Relaxed surfaces of Ag2GaO3 (C2/m)

Miller indices refer to the conventional cell with roughly a = 16.6 Å, b = 3.0 Å, c = 9.6 Å, beta = 140.0°. A slab's termination, or an adsorbate's site, needn't be the most stable one. Unless it was free, the lattice is the bulk crystal's, which may come from another functional.

A (31-2) slab (40 Ag, 20 Ga and 60 O atoms), relaxed in r2SCAN:
120
Lattice="9.2685 0 0 -0.0748 12.9271 0 0 0 25.8896" pbc="T T F"
O 7.558 5.075 7.231
O 7.521 11.538 7.231
O 1.571 5.129 7.374
O 4.551 5.156 7.365
O 1.533 11.593 7.374
O 4.514 11.619 7.365
Ag 7.58 3.077 7.612
Ag 9.156 6.313 7.61
Ag 7.543 9.541 7.612
Ag 9.118 12.776 7.61
O 7.506 1.036 7.682
O 7.469 7.499 7.682
Ag 4.551 3.109 7.816
Ga 6.081 6.181 7.822
Ag 4.513 9.573 7.816
Ga 6.043 12.644 7.822
Ag 1.512 3.123 7.946
Ag 1.474 9.587 7.946
Ga 3.032 6.158 8.001
Ga 2.995 12.622 8.001
O 4.51 1.047 8.269
O 4.473 7.511 8.269
O 1.522 1.055 8.384
O 1.485 7.518 8.384
O 6.123 5.941 9.751
O 6.086 12.404 9.751
O 3.067 5.906 9.912
O 3.029 12.369 9.912
O 0.03 5.877 10.131
O -0.008 12.341 10.131
Ag 6.181 3.916 10.194
Ag 6.143 10.379 10.194
Ga 4.633 0.734 10.277
Ag 7.758 0.677 10.327
Ag 7.72 7.14 10.327
Ga 4.596 7.197 10.277
Ga 1.551 0.613 10.419
Ag 3.072 3.864 10.39
Ga 1.514 7.077 10.419
Ag 3.035 10.327 10.39
O 6.155 1.911 10.502
Ag 0.005 3.875 10.548
O 6.117 8.375 10.502
Ag -0.033 10.339 10.548
O 3.067 1.831 10.863
O 3.03 8.294 10.863
O 0.056 1.851 11.05
O 0.018 8.314 11.05
O 4.698 0.232 12.236
O 4.661 6.696 12.236
O 1.664 0.218 12.425
O 1.627 6.681 12.425
Ag 4.715 4.672 12.727
Ag 4.678 11.135 12.727
O 7.888 0.151 12.785
O 7.851 6.615 12.785
Ag 6.289 1.407 12.945
Ga 3.178 1.457 12.855
Ag 1.636 4.639 12.945
Ga 3.141 7.92 12.855
Ag 6.252 7.87 12.945
Ag 1.599 11.102 12.945
Ga 0.132 1.357 13.035
Ga 0.094 7.82 13.035
O 4.69 2.663 13.104
O 4.653 9.126 13.104
Ag 7.826 4.606 13.163
Ag 7.788 11.069 13.163
O 1.645 2.596 13.465
O 1.608 9.06 13.465
O 7.88 2.582 13.654
O 7.843 9.045 13.654
O 3.254 0.963 14.84
O 3.217 7.426 14.84
O 0.243 0.983 15.026
O 0.205 7.446 15.026
Ag 3.267 5.402 15.341
Ag 3.23 11.865 15.341
O 6.423 0.903 15.388
O 6.386 7.366 15.388
Ga 1.759 2.201 15.471
Ag 0.2 5.413 15.5
Ga 1.721 8.664 15.471
Ag 0.163 11.877 15.5
Ag 4.82 2.137 15.563
Ga 7.945 2.08 15.613
Ga 7.908 8.544 15.613
Ag 4.783 8.601 15.563
Ag 6.36 5.362 15.696
Ag 6.323 11.825 15.696
O 3.242 3.4 15.759
O 3.205 9.864 15.759
O 0.206 3.372 15.978
O 0.168 9.835 15.978
O 6.418 3.337 16.138
O 6.38 9.8 16.138
O 1.788 1.759 17.506
O 1.75 8.222 17.506
O 8.068 1.767 17.62
O 8.03 8.23 17.62
Ga 0.24 3.119 17.889
Ag 1.761 6.154 17.944
Ga 0.203 9.583 17.889
Ag 1.723 12.617 17.944
Ga 6.46 3.096 18.068
Ag 7.99 6.168 18.074
Ga 6.423 9.56 18.068
Ag 7.953 12.631 18.074
O 5.072 1.778 18.207
O 5.035 8.242 18.207
Ag 3.385 2.965 18.28
Ag 4.96 6.2 18.278
Ag 3.348 9.428 18.28
Ag 4.923 12.664 18.278
O 1.702 4.148 18.516
O 7.99 4.121 18.524
O 1.664 10.612 18.516
O 7.952 10.585 18.524
O 4.982 4.203 18.658
O 4.945 10.666 18.658

A (30-1) slab (32 Ag, 16 Ga and 48 O atoms), relaxed in r2SCAN with the first 48 atoms held:
96
Lattice="3.0339 0 0 0 39.0463 0 0 0 23.6014" pbc="T T F"
O 1.517 18.155 9.777
O 1.517 37.678 9.777
O 1.517 11.784 9.917
O 1.517 31.307 9.917
O 1.517 5.324 10.085
O 1.517 24.847 10.085
Ag 1.517 16.204 10.428
Ag 1.517 35.727 10.428
Ag 0 0 10.512
Ag 1.517 9.762 10.512
Ga 0 12.984 10.462
Ag 0 19.523 10.512
Ag 1.517 29.285 10.512
Ga 0 32.507 10.462
Ag 1.517 3.319 10.597
Ga 0 6.54 10.563
Ag 1.517 22.842 10.597
Ga 0 26.063 10.563
O 1.517 14.2 10.94
O 1.517 33.723 10.94
O 1.517 7.739 11.108
O 1.517 27.262 11.108
O 1.517 1.368 11.248
O 1.517 20.892 11.248
O 0 12.424 12.353
O 0 31.947 12.353
O 0 6.054 12.494
O 0 25.577 12.494
O 0 19.116 12.662
O 0 38.639 12.662
Ga 1.517 7.253 13.038
Ag 0 10.474 13.004
Ga 1.517 26.776 13.038
Ag 0 29.997 13.004
Ga 1.517 0.809 13.14
Ag 0 4.031 13.089
Ag 1.517 13.793 13.089
Ga 1.517 20.332 13.14
Ag 0 23.554 13.089
Ag 1.517 33.316 13.089
Ag 0 17.112 13.174
Ag 0 36.635 13.174
O 0 8.469 13.517
O 0 27.992 13.517
O 0 2.009 13.685
O 0 21.532 13.685
O 0 15.161 13.825
O 0 34.684 13.825
O 0 4.524 7.241
O 0 24.047 7.241
O 0 17.584 7.331
O 0 37.107 7.331
O 0 11.132 7.423
O 0 30.656 7.423
Ag 1.517 5.77 7.775
Ag 1.517 25.293 7.775
Ag 0 2.541 7.93
Ag 0 15.544 7.924
Ga 1.517 18.593 7.925
Ag 0 22.064 7.93
Ag 0 35.068 7.924
Ga 1.517 38.117 7.925
Ag 0 9.097 7.97
Ga 1.517 12.127 8.037
Ag 0 28.62 7.97
Ga 1.517 31.65 8.037
O 0 0.437 8.237
O 0 19.96 8.237
O 0 13.463 8.44
O 0 32.986 8.44
O 0 7.044 8.453
O 0 26.568 8.453
O 1.517 6.748 15.148
O 1.517 26.271 15.148
O 1.517 0.33 15.161
O 1.517 19.853 15.161
O 1.517 13.356 15.364
O 1.517 32.879 15.364
Ga 0 1.666 15.564
Ag 1.517 4.696 15.632
Ga 0 21.189 15.564
Ag 1.517 24.219 15.632
Ag 1.517 11.251 15.672
Ga 0 14.722 15.677
Ag 1.517 17.771 15.677
Ag 1.517 30.775 15.672
Ga 0 34.246 15.677
Ag 1.517 37.295 15.677
Ag 0 8.023 15.827
Ag 0 27.546 15.827
O 1.517 2.66 16.178
O 1.517 22.183 16.178
O 1.517 15.732 16.271
O 1.517 35.255 16.271
O 1.517 9.269 16.361
O 1.517 28.792 16.361

A (110) slab (32 Ag, 16 Ga and 48 O atoms), relaxed in r2SCAN with the first 36 atoms held:
96
Lattice="8.2155 0 0 2.1564 12.7462 0 0 0 26.0601" pbc="T T F"
Ag 1.26 2.309 11.097
Ga 5.752 5.554 11.08
Ag 2.338 8.682 11.097
Ga 6.83 11.928 11.08
O 1.318 4.316 11.54
O 2.397 10.689 11.54
O 6.295 0.175 11.605
O 7.373 6.548 11.605
Ag 6.353 2.182 12.048
Ag 7.432 8.555 12.048
Ga 2.94 5.31 12.065
Ga 4.018 11.683 12.065
O 6.266 4.206 12.467
O 7.345 10.579 12.467
O 4.618 6.243 12.589
O 5.696 12.616 12.589
Ag 3.526 1.932 13.03
Ag 8.173 5.118 13.03
Ag 4.605 8.305 13.03
Ag 9.252 11.491 13.03
O 3.513 3.993 13.471
O 4.591 10.366 13.471
O 1.865 6.031 13.593
O 2.943 12.404 13.593
Ag 0.699 1.682 14.012
Ga 5.191 4.927 13.995
Ag 1.778 8.055 14.012
Ga 6.27 11.3 13.995
O 0.758 3.689 14.455
O 6.813 5.92 14.52
O 1.836 10.062 14.455
O 7.891 12.294 14.52
Ag 5.793 1.554 14.963
Ga 2.38 4.682 14.98
Ag 6.871 7.927 14.963
Ga 3.458 11.055 14.98
O 5.839 1.317 7.497
O 6.916 7.69 7.497
Ag 7.908 1.268 7.739
Ag 5.142 3.307 7.702
Ag 8.986 7.642 7.739
Ag 6.22 9.68 7.702
O 4.583 5.345 7.764
O 5.661 11.718 7.764
O 1.736 1.265 8.055
O 2.814 7.639 8.055
Ga 6.02 6.36 8.309
Ga 7.098 12.733 8.309
Ag 1.794 3.228 8.447
Ag 2.872 9.602 8.448
O 1.67 5.242 8.597
O 2.749 11.615 8.597
Ga 3.348 6.108 9.064
Ga 4.426 12.481 9.064
O 6.907 5.128 9.452
O 7.985 11.501 9.452
O 3.953 0.628 9.828
O 5.031 7.001 9.828
Ag 8.659 5.94 10.062
Ag 9.738 12.313 10.062
Ag 4.031 2.66 10.219
Ag 5.109 9.033 10.219
O 4.059 4.703 10.551
O 5.137 11.076 10.551
O 1.179 0.288 10.734
O 2.257 6.661 10.734
O 5.874 3.576 15.326
O 6.952 9.949 15.326
O 4.072 5.534 15.51
O 5.15 11.907 15.51
Ag 3.022 1.203 15.841
Ag 4.1 7.576 15.841
Ag 7.687 4.297 15.998
Ag 8.766 10.669 15.998
O 3.099 3.236 16.231
O 4.177 9.609 16.231
O 1.224 5.109 16.608
O 2.302 11.482 16.608
Ga 4.783 4.13 16.996
Ga 5.861 10.503 16.996
O 6.461 4.995 17.463
O 7.539 11.368 17.463
Ag 5.259 0.635 17.613
Ag 6.337 7.009 17.613
Ga 2.111 3.877 17.751
Ga 3.189 10.25 17.751
O 5.316 2.599 18.005
O 6.394 8.972 18.005
Ag 7.359 2.597 18.321
O 3.548 4.893 18.296
Ag 8.437 8.97 18.321
O 4.626 11.266 18.296
Ag 1.909 0.557 18.357
Ag 2.988 6.93 18.357
O 1.214 2.548 18.562
O 2.292 8.921 18.562

A (40-1) slab (32 Ag, 16 Ga and 48 O atoms), relaxed in r2SCAN with the first 42 atoms held:
96
Lattice="6.0679 0 0 -1.517 14.0313 0 0 0 28.7411" pbc="T T F"
Ga 0 4.99 11.427
Ga 3.034 4.99 11.427
O 1.517 6.269 11.742
O 4.551 6.269 11.742
Ag 1.517 1.83 12.052
Ag 4.551 1.83 12.052
O 0 11.103 12.106
O 3.034 11.103 12.106
Ag 1.517 12.583 12.578
Ag 4.551 12.583 12.578
O 1.517 0.032 13.05
O 4.551 0.032 13.05
Ag 0 9.305 13.104
Ag 3.034 9.305 13.104
O 0 4.866 13.414
O 3.034 4.866 13.414
Ga 1.517 6.145 13.729
Ga 4.551 6.145 13.729
O 0 7.429 13.976
O 3.034 7.429 13.976
Ag 0 2.988 14.371
Ag 3.034 2.988 14.371
O 1.517 12.578 14.765
O 4.551 12.578 14.765
Ga 0 13.861 15.012
Ga 3.034 13.861 15.012
O 0 1.109 15.327
O 3.034 1.109 15.327
Ag 1.517 10.701 15.637
Ag 4.551 10.701 15.637
O 1.517 5.943 15.691
O 4.551 5.943 15.691
Ag 0 7.423 16.163
Ag 3.034 7.423 16.163
O 1.517 8.904 16.635
O 4.551 8.904 16.635
Ag 1.517 4.145 16.689
Ag 4.551 4.145 16.689
O 0 13.738 16.999
O 3.034 13.738 16.999
Ga 0 0.986 17.314
Ga 3.034 0.986 17.314
O 3.034 8.804 7.604
O 0 8.888 7.608
Ag 0.005 13.406 7.704
Ga 1.548 9.964 8.025
Ga 4.52 9.964 8.025
O 0 11.324 8.141
O 3.034 11.276 8.137
O 0.022 2.366 8.507
O 3.011 2.365 8.515
Ag 3.026 6.945 8.48
Ag 0.008 6.995 8.481
Ag 1.514 3.685 8.881
Ag 4.553 3.68 8.868
O 3.022 5.049 9.329
O 0.011 5.07 9.318
Ag -0.026 0.612 9.625
Ag 3.06 0.611 9.63
O 1.508 10.041 9.957
O 4.56 10.04 9.957
Ga 0 11.33 10.15
Ga 3.034 11.372 10.094
O 1.517 12.66 10.36
O 4.552 12.66 10.359
Ag 4.552 8.15 10.841
Ag 1.516 8.151 10.843
O 1.516 3.747 11.289
O 4.552 3.746 11.278
O 1.518 2.229 17.453
O 4.55 2.23 17.463
Ag 0.001 11.856 17.898
Ag 3.033 11.857 17.9
O 0 7.346 18.382
O 3.033 7.346 18.382
Ga 4.551 8.634 18.647
Ga 1.517 8.676 18.591
O 0.009 9.966 18.784
O 3.024 9.966 18.784
Ag -0.026 5.364 19.112
Ag 3.06 5.363 19.115
O 0.011 0.926 19.412
O 3.023 0.905 19.423
Ag 1.52 2.29 19.86
Ag 4.549 2.295 19.873
O 0.023 3.61 20.226
O 3.013 3.609 20.234
Ag 1.509 13.011 20.26
Ag 4.559 13.061 20.261
O 1.517 8.683 20.6
O 4.551 8.73 20.605
Ga -0.031 10.042 20.716
Ga 3.065 10.043 20.716
Ag 1.514 6.6 21.037
O 1.517 11.118 21.133
O 4.551 11.203 21.137
